Relaxed surfaces of AgCdSbSe4 (I-4)

Miller indices refer to the conventional cell with roughly a = 5.9 Å, c = 11.3 Å. A slab's termination, or an adsorbate's site, needn't be the most stable one. Unless it was free, the lattice is the bulk crystal's, which may come from another functional.

A (100) slab (4 Ag, 4 Cd, 4 Sb and 16 Se atoms), relaxed in r2SCAN+rVV10:
28
Lattice="5.8419 0 0 0 11.1708 0 0 0 26.605" pbc="T T F"
Se 2.184 7.683 7.238
Se 3.893 9.333 7.493
Sb 2.464 0.049 8.81
Cd 0.172 8.35 9.028
Ag 2.465 6.127 9.231
Se 4.405 1.328 9.885
Se 1.263 4.075 10.199
Se 4.39 7.105 10.722
Se 1.727 9.679 10.665
Cd 2.968 2.606 11.706
Ag 5.601 11.102 11.78
Sb 0.038 5.472 11.909
Se 1.612 6.991 13.158
Se 4.124 9.442 13.239
Se 1.309 1.405 13.447
Se 4.639 3.857 13.366
Sb 2.882 11.058 14.696
Ag 3.162 5.517 14.825
Cd 5.795 8.191 14.899
Se 4.373 1.519 15.883
Se 1.194 4.094 15.94
Se 1.658 9.661 16.406
Se 4.358 6.914 16.72
Ag 0.456 0.542 17.374
Cd 2.749 2.765 17.577
Sb 0.457 5.635 17.794
Se 4.869 3.747 19.112
Se 0.737 2.097 19.367

A (101) slab (3 Ag, 3 Cd, 3 Sb and 12 Se atoms), relaxed in r2SCAN+rVV10 with the first 9 atoms held:
21
Lattice="5.8419 0 0 -2.9209 6.303 0 0 0 29.4642" pbc="T T F"
Ag 2.921 3.596 11.911
Se 1.2 1.616 12.377
Cd 0 6.071 13.205
Se -1.59 4.162 14.149
Sb 0 2.242 14.499
Se 4.642 0.142 15.195
Se 1.59 3.05 16.275
Ag 2.921 0.889 17.087
Se -1.721 5.212 17.553
Se 1.335 4.422 7.307
Se 1.23 0.432 8.709
Cd 2.598 2.622 8.661
Sb -0.035 5.002 9.286
Se -1.112 2.833 10.08
Se 1.557 5.765 11.097
Cd -0.01 3.327 18.385
Se 4.21 1.432 19.305
Sb 2.935 5.868 19.692
Se 1.801 3.67 20.37
Ag -0.006 5.073 21.302
Se 1.128 0.387 21.74

A (211) slab (5 Ag, 5 Cd, 5 Sb and 20 Se atoms), relaxed in r2SCAN+rVV10 with the first 13 atoms held:
35
Lattice="6.947 0 0 -0.422 10.786 0 0 0 27.0044" pbc="T T F"
Se 4.115 9.718 11.528
Cd 5.508 5.345 11.652
Se 3.107 6.36 12.173
Ag 4.491 1.486 12.288
Se 1.97 2.349 12.347
Se 0.979 9.088 13.104
Sb 2.034 4.554 13.56
Se 6.571 5.068 14.072
Cd 1.017 0.695 14.196
Se 5.564 1.71 14.717
Ag 6.525 7.622 14.832
Se 4.005 8.485 14.891
Se 3.436 4.438 15.648
Se 4.798 0.99 7.264
Sb 4.36 3.435 8.003
Se 1.835 3.844 8.113
Ag 0.123 1.925 8.474
Se 4.347 7.329 8.479
Cd 3.581 9.967 8.942
Se 0.983 10.73 9.502
Se 6.371 7.042 9.686
Ag 2.519 5.654 9.769
Se 5.42 3.063 10.398
Sb 6.546 9.332 11.027
Sb 4.053 10.687 16.107
Se 2.079 0.497 16.64
Cd 2.89 6.824 16.672
Se 6.715 3.925 17.291
Se 0.534 7.766 17.378
Ag 2.227 2.966 17.548
Se 5.131 10.682 18.355
Cd 4.978 2.427 18.489
Sb -0.114 5.841 18.941
Se 4.164 6.265 19.084
Se 3.367 4.114 19.724

A (114) slab (5 Ag, 5 Cd, 5 Sb and 20 Se atoms), relaxed in r2SCAN+rVV10 with the first 14 atoms held:
35
Lattice="8.2617 0 0 4.1308 9.9726 0 0 0 26.2404" pbc="T T F"
Ag 4.131 3.128 10.943
Sb 8.262 3.128 10.943
Se 4.407 5.778 11.009
Se 7.986 5.625 11.113
Se 10.235 9.046 11.827
Cd 10.327 6.403 12.1
Se 6.289 8.588 12.136
Se 8.538 2.355 13.323
Ag 4.131 9.679 13.256
Sb 8.262 9.679 13.256
Se 3.855 2.202 13.426
Se 6.104 5.623 14.141
Cd 6.196 2.981 14.413
Se 2.158 5.166 14.45
Se 6.074 6.796 7.226
Se 2.401 5.459 7.327
Se 7.443 8.526 8.069
Sb 3.965 6.738 8.682
Ag 8.877 6.478 8.838
Se 11.609 9.139 9.164
Se 2.004 2.455 9.573
Se 6.324 2.236 9.745
Cd 5.839 9.818 9.747
Ag 8.219 6.271 15.549
Sb 4.136 6.39 15.467
Se 11.7 8.81 15.758
Se 8.131 8.93 15.753
Cd 5.767 9.931 15.801
Se 6.063 1.685 16.777
Se 1.531 2.385 16.791
Ag 4.005 3.084 17.31
Cd 9.995 5.26 17.566
Se 4.201 5.662 17.94
Se 7.568 5.252 18.152
Sb 7.771 2.662 18.398
